Relaxed structures from a DFT study of an adlayer of atomic B on Ni(111)

They can include metastable forms and reference structures, such as a clean host or a free molecule. Learned potentials proposed many of the starting structures, and made any amorphous part.

A slab (B8Ni64, net moment 26.3 μB), relaxed in rev-vdW-DF2 with the first 32 atoms held:
72
Lattice="9.8909 0 0 -4.9455 8.5658 0 0 0 22.5" pbc="T T F"
Ni 0 0 6
Ni 2.473 0 6
Ni 4.946 0 6
Ni 7.418 0 6
Ni -1.236 2.141 6
Ni 1.236 2.141 6
Ni 3.709 2.141 6
Ni 6.182 2.141 6
Ni -2.473 4.283 6
Ni 0 4.283 6
Ni 2.473 4.283 6
Ni 4.946 4.283 6
Ni -3.709 6.424 6
Ni -1.236 6.424 6
Ni 1.236 6.424 6
Ni 3.709 6.424 6
Ni 0 1.428 8.019
Ni 2.473 1.428 8.019
Ni 4.946 1.428 8.019
Ni 7.418 1.428 8.019
Ni -1.236 3.569 8.019
Ni 1.236 3.569 8.019
Ni 3.709 3.569 8.019
Ni 6.182 3.569 8.019
Ni -2.473 5.71 8.019
Ni 0 5.71 8.019
Ni 2.473 5.71 8.019
Ni 4.946 5.71 8.019
Ni -3.709 7.852 8.019
Ni -1.236 7.852 8.019
Ni 1.236 7.852 8.019
Ni 3.709 7.852 8.019
Ni 2.483 7.116 9.936
Ni 1.278 0.71 10.034
Ni 6.239 0.655 9.953
Ni -0.003 2.803 10.016
Ni 4.916 2.948 9.968
Ni 1.243 5.019 10.039
Ni -2.46 7.145 10.009
Ni 4.964 7.137 10.021
Ni 3.8 0.775 10.145
Ni -1.202 4.963 10.054
Ni 3.715 5.021 10.064
Ni 0.035 7.134 10.067
Ni 8.685 0.659 10.166
Ni 7.413 2.832 10.164
Ni 2.439 2.859 10.252
Ni 6.193 5.061 10.312
B 5.451 1.701 11.378
B 7.301 1.209 11.521
B 3.584 7.404 11.534
B -1.354 7.793 11.501
B 5.978 3.498 11.55
B 0.924 1.874 11.652
B 5.174 6.318 11.79
Ni 0.276 4.016 12.005
Ni 1.62 6.673 12.049
Ni 2.536 4.554 12.095
Ni 2.527 0.693 12.21
Ni -2.096 4.248 12.222
Ni -0.638 6.135 12.165
Ni -4.724 8.436 12.229
Ni -0.964 2.049 12.328
Ni 5.163 0.075 12.362
Ni 4.056 2.675 12.381
Ni -2.925 6.771 12.396
Ni 6.505 2.232 13.011
Ni 5.574 4.737 12.965
Ni 2.755 8.561 12.96
Ni 1.756 2.674 13.245
Ni 3.769 6.301 13.194
B 3.77 4.272 13.462

A slab (B10Ni64, net moment 24.8 μB), relaxed in rev-vdW-DF2 with the first 32 atoms held:
74
Lattice="9.8909 0 0 -4.9455 8.5658 0 0 0 22.5" pbc="T T F"
Ni 0 0 6
Ni 2.473 0 6
Ni 4.946 0 6
Ni 7.418 0 6
Ni -1.236 2.141 6
Ni 1.236 2.141 6
Ni 3.709 2.141 6
Ni 6.182 2.141 6
Ni -2.473 4.283 6
Ni 0 4.283 6
Ni 2.473 4.283 6
Ni 4.946 4.283 6
Ni -3.709 6.424 6
Ni -1.236 6.424 6
Ni 1.236 6.424 6
Ni 3.709 6.424 6
Ni 0 1.428 8.019
Ni 2.473 1.428 8.019
Ni 4.946 1.428 8.019
Ni 7.418 1.428 8.019
Ni -1.236 3.569 8.019
Ni 1.236 3.569 8.019
Ni 3.709 3.569 8.019
Ni 6.182 3.569 8.019
Ni -2.473 5.71 8.019
Ni 0 5.71 8.019
Ni 2.473 5.71 8.019
Ni 4.946 5.71 8.019
Ni -3.709 7.852 8.019
Ni -1.236 7.852 8.019
Ni 1.236 7.852 8.019
Ni 3.709 7.852 8.019
Ni 4.904 2.803 9.944
Ni 7.402 2.862 9.94
Ni 6.2 5.004 9.941
Ni -2.419 7.137 9.933
Ni 3.761 0.717 10.022
Ni -0.018 2.876 9.981
Ni 1.242 4.987 10.04
Ni 3.718 5.001 9.981
Ni -0.013 7.11 9.998
Ni 6.211 0.737 10.051
Ni 1.268 0.683 10.174
Ni 2.422 7.109 10.206
Ni 8.661 0.716 10.253
Ni 4.971 7.111 10.272
Ni 2.448 2.853 10.411
Ni -1.226 4.968 10.374
B 4.004 3.708 11.53
B 0.184 1.733 11.551
B 4.911 5.296 11.642
B -1.256 6.645 11.632
B 3.638 7.653 11.67
B 7.285 0.586 11.778
Ni 6.116 3.585 11.799
Ni -3.237 6.331 11.992
B -4.142 8.191 12.022
Ni -2.113 8.396 12.008
Ni 0.258 8.41 12.005
Ni 8.364 2.641 12.131
Ni 0.702 3.74 12.136
Ni 2.752 5.247 12.204
Ni 0.503 6.068 12.151
Ni 4.045 1.908 12.329
B 2.586 3.287 12.595
Ni 1.584 1.573 12.837
Ni 9.139 0.531 12.916
Ni -1.58 4.894 12.899
Ni 2.231 7.556 12.996
Ni 4.625 6.642 13.123
Ni 6.397 1.599 13.199
B 6.285 5.029 13.375
B 7.025 3.46 13.507
Ni 4.535 4.101 13.494

A slab (B10Ni64, net moment 24.3 μB), relaxed in rev-vdW-DF2 with the first 32 atoms held:
74
Lattice="9.8909 0 0 -4.9455 8.5658 0 0 0 22.5" pbc="T T F"
Ni 0 0 6
Ni 2.473 0 6
Ni 4.946 0 6
Ni 7.418 0 6
Ni -1.236 2.141 6
Ni 1.236 2.141 6
Ni 3.709 2.141 6
Ni 6.182 2.141 6
Ni -2.473 4.283 6
Ni 0 4.283 6
Ni 2.473 4.283 6
Ni 4.946 4.283 6
Ni -3.709 6.424 6
Ni -1.236 6.424 6
Ni 1.236 6.424 6
Ni 3.709 6.424 6
Ni 0 1.428 8.019
Ni 2.473 1.428 8.019
Ni 4.946 1.428 8.019
Ni 7.418 1.428 8.019
Ni -1.236 3.569 8.019
Ni 1.236 3.569 8.019
Ni 3.709 3.569 8.019
Ni 6.182 3.569 8.019
Ni -2.473 5.71 8.019
Ni 0 5.71 8.019
Ni 2.473 5.71 8.019
Ni 4.946 5.71 8.019
Ni -3.709 7.852 8.019
Ni -1.236 7.852 8.019
Ni 1.236 7.852 8.019
Ni 3.709 7.852 8.019
Ni 3.714 0.667 10.034
Ni 2.467 2.807 9.993
Ni -0.004 2.862 10.02
Ni 1.212 4.965 9.986
Ni 6.126 5.011 10.03
Ni -2.482 7.135 9.975
Ni 0.028 7.106 9.979
Ni 2.45 7.108 9.995
Ni 4.966 7.137 9.958
Ni 8.677 0.719 10.142
Ni 7.411 2.844 10.078
Ni 3.641 5.016 10.111
Ni 1.266 0.737 10.17
Ni 6.161 0.7 10.171
Ni -1.289 4.992 10.293
Ni 4.925 2.87 10.384
B 7.482 1.45 11.546
B -1.186 6.681 11.537
B 3.78 6.715 11.451
B 3.331 3.595 11.612
B 4.807 4.622 11.647
B -2.888 6.026 11.595
B 0.085 1.736 11.689
Ni 1.329 3.634 12.009
Ni 5.014 8.287 12.043
Ni 6.628 4.055 12.148
Ni 0.575 5.913 12.088
Ni -0.16 8.249 12.08
Ni 3.459 1.643 12.209
Ni -0.985 3.376 12.21
Ni 2.211 7.936 12.216
Ni -2.577 7.989 12.256
Ni 5.932 1.668 12.664
Ni 2.942 5.443 12.682
Ni 5.391 6.076 12.871
Ni -1.682 5.604 13.068
Ni 8.512 1.142 13.225
Ni 1.273 1.529 13.209
B 3.775 7.327 13.166
B 7.426 2.729 13.282
B 2.624 3.062 13.268
Ni 4.505 3.564 13.308

A slab (B12Ni64, net moment 24.1 μB), relaxed in rev-vdW-DF2 with the first 32 atoms held:
76
Lattice="9.8909 0 0 -4.9455 8.5658 0 0 0 22.5" pbc="T T F"
Ni 0 0 6
Ni 2.473 0 6
Ni 4.946 0 6
Ni 7.418 0 6
Ni -1.236 2.141 6
Ni 1.236 2.141 6
Ni 3.709 2.141 6
Ni 6.182 2.141 6
Ni -2.473 4.283 6
Ni 0 4.283 6
Ni 2.473 4.283 6
Ni 4.946 4.283 6
Ni -3.709 6.424 6
Ni -1.236 6.424 6
Ni 1.236 6.424 6
Ni 3.709 6.424 6
Ni 0 1.428 8.019
Ni 2.473 1.428 8.019
Ni 4.946 1.428 8.019
Ni 7.418 1.428 8.019
Ni -1.236 3.569 8.019
Ni 1.236 3.569 8.019
Ni 3.709 3.569 8.019
Ni 6.182 3.569 8.019
Ni -2.473 5.71 8.019
Ni 0 5.71 8.019
Ni 2.473 5.71 8.019
Ni 4.946 5.71 8.019
Ni -3.709 7.852 8.019
Ni -1.236 7.852 8.019
Ni 1.236 7.852 8.019
Ni 3.709 7.852 8.019
Ni 2.549 2.8 9.901
Ni 6.17 0.644 10.038
Ni 3.72 0.664 10.031
Ni 7.353 2.812 9.957
Ni 1.208 4.983 9.982
Ni 6.15 5.038 10.02
Ni 0.042 7.077 10.004
Ni 2.468 7.118 10.024
Ni -2.474 7.17 10.048
Ni 4.967 7.175 9.977
Ni -0.092 2.846 10.081
Ni 1.267 0.773 10.173
Ni 3.668 5.03 10.184
Ni 4.957 2.831 10.314
Ni 8.615 0.721 10.37
Ni -1.274 4.993 10.378
B 3.8 6.715 11.484
B 8.297 2.4 11.61
B 3.469 3.542 11.595
B 4.999 4.503 11.597
B -2.819 6.025 11.624
B -1.107 6.648 11.567
B 0.146 1.716 11.77
Ni 1.435 3.508 11.753
Ni 6.927 4.015 12.048
Ni -0.031 8.37 12.024
Ni -4.677 8.257 12.126
Ni 6.358 1.646 12.228
Ni 3.426 1.662 12.228
Ni 2.289 7.779 12.335
Ni 0.583 5.823 12.53
Ni -2.398 7.948 12.512
Ni 3.041 5.304 12.848
Ni 5.486 5.964 12.859
Ni -0.596 3.554 13.041
Ni 8.59 1.109 13.187
Ni 4.812 3.399 13.188
B 3.928 7.257 13.181
B 7.515 2.726 13.346
B 2.771 3.257 13.327
Ni -1.79 5.653 13.323
B -0.684 7.175 13.296
Ni 1.284 1.765 13.382
B 1.328 4.199 13.537

A slab (B12Ni64, net moment 23.9 μB), relaxed in rev-vdW-DF2 with the first 32 atoms held:
76
Lattice="9.8909 0 0 -4.9455 8.5658 0 0 0 22.5" pbc="T T F"
Ni 0 0 6
Ni 2.473 0 6
Ni 4.946 0 6
Ni 7.418 0 6
Ni -1.236 2.141 6
Ni 1.236 2.141 6
Ni 3.709 2.141 6
Ni 6.182 2.141 6
Ni -2.473 4.283 6
Ni 0 4.283 6
Ni 2.473 4.283 6
Ni 4.946 4.283 6
Ni -3.709 6.424 6
Ni -1.236 6.424 6
Ni 1.236 6.424 6
Ni 3.709 6.424 6
Ni 0 1.428 8.019
Ni 2.473 1.428 8.019
Ni 4.946 1.428 8.019
Ni 7.418 1.428 8.019
Ni -1.236 3.569 8.019
Ni 1.236 3.569 8.019
Ni 3.709 3.569 8.019
Ni 6.182 3.569 8.019
Ni -2.473 5.71 8.019
Ni 0 5.71 8.019
Ni 2.473 5.71 8.019
Ni 4.946 5.71 8.019
Ni -3.709 7.852 8.019
Ni -1.236 7.852 8.019
Ni 1.236 7.852 8.019
Ni 3.709 7.852 8.019
Ni 6.208 0.704 10.018
Ni 2.466 2.807 9.989
Ni -0.008 2.867 9.972
Ni 7.437 2.853 10.014
Ni -2.502 7.137 9.992
Ni 0.06 7.098 9.992
Ni 2.458 7.132 9.961
Ni 4.923 7.171 10.002
Ni 3.743 0.65 10.08
Ni -1.223 4.976 10.148
Ni 1.254 4.991 10.073
Ni 8.658 0.739 10.158
Ni 3.681 5.038 10.18
Ni 6.176 5.007 10.179
Ni 1.271 0.719 10.253
Ni 4.908 2.856 10.253
B -1.227 6.658 11.373
B -3.776 6.807 11.512
B 3.619 6.795 11.497
B 5.468 1.432 11.639
B 0.136 1.732 11.602
B 3.275 3.665 11.613
B 4.952 4.495 11.661
Ni 1.233 3.506 11.97
Ni 2.176 8.189 12.073
Ni 3.515 1.701 12.232
Ni 6.417 3.225 12.154
Ni -1.138 3.275 12.16
Ni -0.15 8.138 12.245
Ni 0.077 5.58 12.345
Ni 4.815 8.359 12.268
Ni -2.499 5.49 12.418
Ni -2.57 8.033 12.461
Ni 2.596 5.429 12.579
Ni 5.018 6.017 12.969
B -0.654 1.63 13.195
B -1.224 6.79 13.162
B 3.404 7.191 13.233
Ni 1.322 1.539 13.301
B 7.586 2.119 13.333
B 2.562 3.138 13.259
Ni 4.392 3.7 13.392
Ni 5.807 1.398 13.555
Ni 8.141 0.369 14.122

A slab (B13Ni64, net moment 24.2 μB), relaxed in rev-vdW-DF2 with the first 32 atoms held:
77
Lattice="9.8909 0 0 -4.9455 8.5658 0 0 0 22.5" pbc="T T F"
Ni 0 0 6
Ni 2.473 0 6
Ni 4.946 0 6
Ni 7.418 0 6
Ni -1.236 2.141 6
Ni 1.236 2.141 6
Ni 3.709 2.141 6
Ni 6.182 2.141 6
Ni -2.473 4.283 6
Ni 0 4.283 6
Ni 2.473 4.283 6
Ni 4.946 4.283 6
Ni -3.709 6.424 6
Ni -1.236 6.424 6
Ni 1.236 6.424 6
Ni 3.709 6.424 6
Ni 0 1.428 8.019
Ni 2.473 1.428 8.019
Ni 4.946 1.428 8.019
Ni 7.418 1.428 8.019
Ni -1.236 3.569 8.019
Ni 1.236 3.569 8.019
Ni 3.709 3.569 8.019
Ni 6.182 3.569 8.019
Ni -2.473 5.71 8.019
Ni 0 5.71 8.019
Ni 2.473 5.71 8.019
Ni 4.946 5.71 8.019
Ni -3.709 7.852 8.019
Ni -1.236 7.852 8.019
Ni 1.236 7.852 8.019
Ni 3.709 7.852 8.019
Ni 2.535 2.8 9.915
Ni 3.718 0.666 10.022
Ni 6.167 0.65 10.03
Ni 7.348 2.811 9.956
Ni 1.212 4.992 9.977
Ni 6.148 5.033 10.008
Ni 0.028 7.07 10.002
Ni 2.466 7.129 10.028
Ni -2.453 7.155 10.025
Ni 4.974 7.182 9.988
Ni -0.084 2.845 10.085
Ni 1.264 0.761 10.217
Ni 3.664 5.041 10.164
Ni 4.938 2.827 10.322
Ni 8.609 0.735 10.359
Ni -1.266 4.985 10.363
B 3.797 6.712 11.483
B 8.283 2.414 11.622
B 3.438 3.594 11.589
B 4.992 4.487 11.573
B -2.763 5.972 11.584
B -1.056 6.595 11.632
B 0.127 1.748 11.794
Ni 1.413 3.555 11.767
Ni 6.915 4.012 12.039
Ni 0.022 8.331 11.997
Ni 3.372 1.667 12.241
Ni 6.365 1.657 12.222
Ni 5.097 8.283 12.152
Ni 2.328 7.811 12.35
Ni -2.527 7.93 12.37
Ni 0.579 5.877 12.666
Ni 5.486 5.973 12.786
Ni 3.024 5.331 12.864
Ni -0.606 3.59 13.068
Ni 8.568 1.184 13.243
Ni 4.795 3.402 13.173
B 3.916 7.19 13.216
B 2.756 3.304 13.323
Ni -1.813 5.658 13.324
Ni 1.264 1.796 13.41
B 7.488 2.772 13.369
B 3.757 0.276 13.462
B -0.729 7.241 13.451
B 1.31 4.193 13.581

A slab (B13Ni64, net moment 32.1 μB), relaxed in rev-vdW-DF2 with the first 32 atoms held:
77
Lattice="9.8909 0 0 -4.9455 8.5658 0 0 0 22.5" pbc="T T F"
Ni 0 0 6
Ni 2.473 0 6
Ni 4.946 0 6
Ni 7.418 0 6
Ni -1.236 2.141 6
Ni 1.236 2.141 6
Ni 3.709 2.141 6
Ni 6.182 2.141 6
Ni -2.473 4.283 6
Ni 0 4.283 6
Ni 2.473 4.283 6
Ni 4.946 4.283 6
Ni -3.709 6.424 6
Ni -1.236 6.424 6
Ni 1.236 6.424 6
Ni 3.709 6.424 6
Ni 0 1.428 8.019
Ni 2.473 1.428 8.019
Ni 4.946 1.428 8.019
Ni 7.418 1.428 8.019
Ni -1.236 3.569 8.019
Ni 1.236 3.569 8.019
Ni 3.709 3.569 8.019
Ni 6.182 3.569 8.019
Ni -2.473 5.71 8.019
Ni 0 5.71 8.019
Ni 2.473 5.71 8.019
Ni 4.946 5.71 8.019
Ni -3.709 7.852 8.019
Ni -1.236 7.852 8.019
Ni 1.236 7.852 8.019
Ni 3.709 7.852 8.019
Ni 1.239 0.695 10.033
Ni 3.733 0.693 9.999
Ni 6.205 0.702 10.031
Ni -0.007 2.871 10.002
Ni 2.481 2.86 9.973
Ni 4.961 2.869 10.023
Ni 7.422 2.867 10.009
Ni -1.253 4.997 10.037
Ni 1.245 4.996 10.033
Ni -2.468 7.133 10.047
Ni 0.009 7.127 10.016
Ni 2.48 7.135 10.049
Ni 8.68 0.699 10.061
Ni 3.719 4.988 10.072
Ni 6.158 4.987 10.092
Ni 4.949 7.155 10.062
Ni 3.716 2.101 11.946
Ni 1.224 2.161 11.948
Ni 6.227 2.142 12.019
Ni 8.616 2.135 12.02
Ni 2.529 0.038 12.07
Ni 2.4 4.232 12.069
Ni -0.018 4.318 12.075
Ni 7.367 4.263 12.141
Ni -1.208 6.425 12.094
Ni 1.212 6.401 12.091
Ni 3.758 6.436 12.072
Ni 6.158 6.425 12.079
Ni 0.003 8.521 12.064
Ni 2.516 8.561 12.142
Ni 0.014 0.026 12.399
Ni 4.932 4.258 12.387
B 4.97 2.388 13.547
B 5.813 0.916 13.608
B -0.024 1.901 13.554
B 2.466 2.152 13.611
B -0.888 3.37 13.611
B -1.405 4.953 13.639
B 3.34 5.161 13.576
B 2.486 6.638 13.632
B -3.339 7.707 13.603
B 1.383 7.897 13.626
B 1.376 0.865 13.741
B 3.568 3.429 13.72
B -2.471 6.239 13.652

A slab (B14Ni64, net moment 29.8 μB), relaxed in rev-vdW-DF2 with the first 32 atoms held:
78
Lattice="9.8909 0 0 -4.9455 8.5658 0 0 0 22.5" pbc="T T F"
Ni 0 0 6
Ni 2.473 0 6
Ni 4.946 0 6
Ni 7.418 0 6
Ni -1.236 2.141 6
Ni 1.236 2.141 6
Ni 3.709 2.141 6
Ni 6.182 2.141 6
Ni -2.473 4.283 6
Ni 0 4.283 6
Ni 2.473 4.283 6
Ni 4.946 4.283 6
Ni -3.709 6.424 6
Ni -1.236 6.424 6
Ni 1.236 6.424 6
Ni 3.709 6.424 6
Ni 0 1.428 8.019
Ni 2.473 1.428 8.019
Ni 4.946 1.428 8.019
Ni 7.418 1.428 8.019
Ni -1.236 3.569 8.019
Ni 1.236 3.569 8.019
Ni 3.709 3.569 8.019
Ni 6.182 3.569 8.019
Ni -2.473 5.71 8.019
Ni 0 5.71 8.019
Ni 2.473 5.71 8.019
Ni 4.946 5.71 8.019
Ni -3.709 7.852 8.019
Ni -1.236 7.852 8.019
Ni 1.236 7.852 8.019
Ni 3.709 7.852 8.019
Ni 6.166 0.745 9.941
Ni 3.683 0.728 10.049
Ni 8.681 0.719 9.969
Ni -0.032 2.856 10.043
Ni 2.458 2.859 10.036
Ni 1.206 4.993 10.03
Ni -2.479 7.15 10.018
Ni 2.525 7.09 9.97
Ni 0.05 7.168 9.98
Ni 1.231 0.696 10.053
Ni 4.941 2.838 10.053
Ni 7.383 2.834 10.13
Ni -1.203 5.007 10.057
Ni 6.225 4.984 10.052
Ni 4.957 7.093 10.103
Ni 3.724 4.967 10.217
B -0.083 3.901 11.742
Ni 7.382 0.027 11.774
Ni -1.147 6.627 11.947
Ni 4.977 0.148 12
Ni 1.125 2.123 12.022
Ni 1.367 6.464 11.999
Ni 3.58 2.257 12.125
Ni 5.357 4.115 12.107
Ni 2.076 4.239 12.13
Ni 4.888 8.523 12.078
Ni 2.42 0.083 12.184
Ni 8.688 2.068 12.189
Ni -2.113 4.229 12.166
Ni -3.563 6.319 12.176
Ni 3.751 6.161 12.553
B 3.715 4.229 13.096
Ni 6.489 2.167 13.185
Ni -0.036 5.03 13.389
B 8.008 0.632 13.537
B -2.034 5.608 13.46
B 6.253 0.281 13.595
B 4.696 2.956 13.598
B 2.383 7.489 13.581
B 0.576 7.179 13.663
B -4.186 7.556 13.677
B 4.688 1.284 13.75
B -2.534 7.306 13.796
B 4.079 7.82 13.829
B -1.072 8.379 13.792
B -0.973 6.707 14.158

A slab (B14Ni64, net moment 34.6 μB), relaxed in rev-vdW-DF2 with the first 32 atoms held:
78
Lattice="9.8909 0 0 -4.9455 8.5658 0 0 0 22.5" pbc="T T F"
Ni 0 0 6
Ni 2.473 0 6
Ni 4.946 0 6
Ni 7.418 0 6
Ni -1.236 2.141 6
Ni 1.236 2.141 6
Ni 3.709 2.141 6
Ni 6.182 2.141 6
Ni -2.473 4.283 6
Ni 0 4.283 6
Ni 2.473 4.283 6
Ni 4.946 4.283 6
Ni -3.709 6.424 6
Ni -1.236 6.424 6
Ni 1.236 6.424 6
Ni 3.709 6.424 6
Ni 0 1.428 8.019
Ni 2.473 1.428 8.019
Ni 4.946 1.428 8.019
Ni 7.418 1.428 8.019
Ni -1.236 3.569 8.019
Ni 1.236 3.569 8.019
Ni 3.709 3.569 8.019
Ni 6.182 3.569 8.019
Ni -2.473 5.71 8.019
Ni 0 5.71 8.019
Ni 2.473 5.71 8.019
Ni 4.946 5.71 8.019
Ni -3.709 7.852 8.019
Ni -1.236 7.852 8.019
Ni 1.236 7.852 8.019
Ni 3.709 7.852 8.019
Ni 1.242 0.698 10.041
Ni 3.715 0.716 10.033
Ni 6.187 0.698 10.041
Ni 8.66 0.716 10.033
Ni 0.011 2.848 10.03
Ni 2.471 2.847 10.029
Ni 4.957 2.848 10.03
Ni 7.417 2.848 10.029
Ni -1.232 4.986 10.025
Ni 1.24 4.993 10.026
Ni 3.714 4.986 10.025
Ni 6.186 4.993 10.026
Ni -2.46 7.133 10.038
Ni -0.002 7.133 10.039
Ni 2.485 7.133 10.038
Ni 4.944 7.133 10.039
Ni -3.7 6.439 12.029
Ni 1.245 6.439 12.029
Ni 1.245 2.124 12.108
Ni 6.191 2.124 12.109
Ni -1.227 2.177 12.068
Ni 3.719 2.177 12.068
Ni -2.503 4.349 12.062
Ni 0.048 4.349 12.066
Ni 2.442 4.349 12.062
Ni 4.993 4.349 12.066
Ni -1.228 6.388 12.068
Ni 3.717 6.388 12.068
Ni -2.44 8.49 12.084
Ni -0.019 8.488 12.088
Ni 2.505 8.49 12.084
Ni 4.926 8.488 12.087
B 1.245 0.498 13.52
B 6.19 0.498 13.52
B -1.23 3.896 13.47
B 3.716 3.896 13.47
B -0.292 1.171 13.711
B 2.782 1.167 13.708
B 4.653 1.171 13.711
B 7.727 1.167 13.708
B 0.333 3.054 13.762
B 2.151 3.058 13.757
B 5.279 3.054 13.762
B 7.096 3.058 13.757
B -1.231 2.42 14.308
B 3.715 2.42 14.308

A slab (B14Ni64, net moment 29.3 μB), relaxed in rev-vdW-DF2 with the first 32 atoms held:
78
Lattice="9.8909 0 0 -4.9455 8.5658 0 0 0 22.5" pbc="T T F"
Ni 0 0 6
Ni 2.473 0 6
Ni 4.946 0 6
Ni 7.418 0 6
Ni -1.236 2.141 6
Ni 1.236 2.141 6
Ni 3.709 2.141 6
Ni 6.182 2.141 6
Ni -2.473 4.283 6
Ni 0 4.283 6
Ni 2.473 4.283 6
Ni 4.946 4.283 6
Ni -3.709 6.424 6
Ni -1.236 6.424 6
Ni 1.236 6.424 6
Ni 3.709 6.424 6
Ni 0 1.428 8.019
Ni 2.473 1.428 8.019
Ni 4.946 1.428 8.019
Ni 7.418 1.428 8.019
Ni -1.236 3.569 8.019
Ni 1.236 3.569 8.019
Ni 3.709 3.569 8.019
Ni 6.182 3.569 8.019
Ni -2.473 5.71 8.019
Ni 0 5.71 8.019
Ni 2.473 5.71 8.019
Ni 4.946 5.71 8.019
Ni -3.709 7.852 8.019
Ni -1.236 7.852 8.019
Ni 1.236 7.852 8.019
Ni 3.709 7.852 8.019
Ni 1.23 0.69 10.034
Ni 3.727 0.707 10.026
Ni -0.003 2.812 10.013
Ni -1.223 5.012 9.984
Ni 6.141 5.012 10.012
Ni -2.452 7.127 10.011
Ni 4.951 7.149 10.007
Ni 0.02 7.159 10.005
Ni 2.476 7.171 9.957
Ni 6.159 0.72 10.148
Ni 8.655 0.713 10.088
Ni 2.465 2.841 10.063
Ni 7.462 2.848 10.135
Ni 4.974 2.882 10.054
Ni 3.679 4.939 10.068
Ni 1.232 4.971 10.052
B -0.98 1.965 11.698
Ni 3.673 6.435 11.886
Ni 2.467 0.038 11.974
Ni 3.808 2.133 12.013
Ni -0.141 4.08 11.997
Ni -2.537 4.509 11.966
Ni 1.354 6.544 11.952
Ni 1.124 2.055 12.126
Ni -1.123 6.51 12.057
Ni -3.697 6.579 12.068
Ni 9.803 0.006 12.245
Ni 7.486 0.346 12.23
Ni 6.14 2.285 12.156
Ni 2.317 4.217 12.379
Ni 4.849 4.391 12.359
Ni 5.028 0.106 12.872
B 0.798 5.191 13.29
B 2.561 2.552 13.386
Ni 8.218 2.786 13.422
B 6.348 3.659 13.501
B 3.424 7.544 13.546
B 3.157 0.985 13.583
B 4.735 6.481 13.557
B 0.24 6.804 13.621
B 1.74 7.711 13.615
B -0.835 5.101 13.653
B -1.632 7.859 13.716
B 6.033 5.44 13.802
B -2.296 6.333 13.818
B -2.371 4.671 14.171

A slab (B14Ni64, net moment 34.1 μB), relaxed in rev-vdW-DF2 with the first 32 atoms held:
78
Lattice="9.8909 0 0 -4.9455 8.5658 0 0 0 22.5" pbc="T T F"
Ni 0 0 6
Ni 2.473 0 6
Ni 4.946 0 6
Ni 7.418 0 6
Ni -1.236 2.141 6
Ni 1.236 2.141 6
Ni 3.709 2.141 6
Ni 6.182 2.141 6
Ni -2.473 4.283 6
Ni 0 4.283 6
Ni 2.473 4.283 6
Ni 4.946 4.283 6
Ni -3.709 6.424 6
Ni -1.236 6.424 6
Ni 1.236 6.424 6
Ni 3.709 6.424 6
Ni 0 1.428 8.019
Ni 2.473 1.428 8.019
Ni 4.946 1.428 8.019
Ni 7.418 1.428 8.019
Ni -1.236 3.569 8.019
Ni 1.236 3.569 8.019
Ni 3.709 3.569 8.019
Ni 6.182 3.569 8.019
Ni -2.473 5.71 8.019
Ni 0 5.71 8.019
Ni 2.473 5.71 8.019
Ni 4.946 5.71 8.019
Ni -3.709 7.852 8.019
Ni -1.236 7.852 8.019
Ni 1.236 7.852 8.019
Ni 3.709 7.852 8.019
Ni 1.258 0.7 10.033
Ni 3.716 0.706 10.031
Ni 8.651 0.726 10.024
Ni 0.018 2.846 10.029
Ni 4.956 2.838 10.038
Ni 2.48 2.85 10.043
Ni 7.419 2.855 10.039
Ni -1.235 4.983 10.033
Ni 1.266 4.989 10.038
Ni 3.694 4.994 10.009
Ni 6.2 4.987 10.028
Ni 0.012 7.115 10.017
Ni 4.952 7.112 9.994
Ni 6.2 0.711 10.061
Ni -2.455 7.14 10.059
Ni 2.485 7.167 10.065
Ni 4.934 8.457 11.947
Ni 0.08 4.36 12.021
Ni 4.918 4.37 11.978
Ni -3.702 6.435 12.033
Ni 1.283 6.415 12.031
Ni 3.701 6.402 12.03
Ni 0.026 8.458 12.012
Ni 1.242 2.1 12.103
Ni 3.715 2.125 12.08
Ni -1.218 2.185 12.066
Ni -1.214 6.384 12.054
Ni 6.184 2.152 12.164
Ni 2.5 4.296 12.205
Ni 7.369 4.362 12.167
Ni -2.415 8.476 12.198
Ni 2.53 8.514 12.286
B 0.961 0.439 13.503
B -1.083 3.854 13.476
B 5.946 0.576 13.555
B 4.237 0.796 13.624
B 9.158 0.785 13.581
B 3.998 3.622 13.559
B 5.773 3.722 13.562
B 0.485 3.278 13.72
B 2.425 1.144 13.807
B 7.453 1.305 13.817
B 2.144 2.949 13.826
B 7.28 3.091 13.845
B -1.116 2.332 14.217
B 3.582 2.192 14.286
